Relaxed crystal structures

BN (P63/mmc), relaxed in r2SCAN+rVV10:
{"group": "P6_3/mmc", "cell": {"a": 2.499, "c": 7.006}, "sites": [["B", "2c", "1/3", "2/3", 0.25], ["N", "2b", 0, 0, 0.25]]}
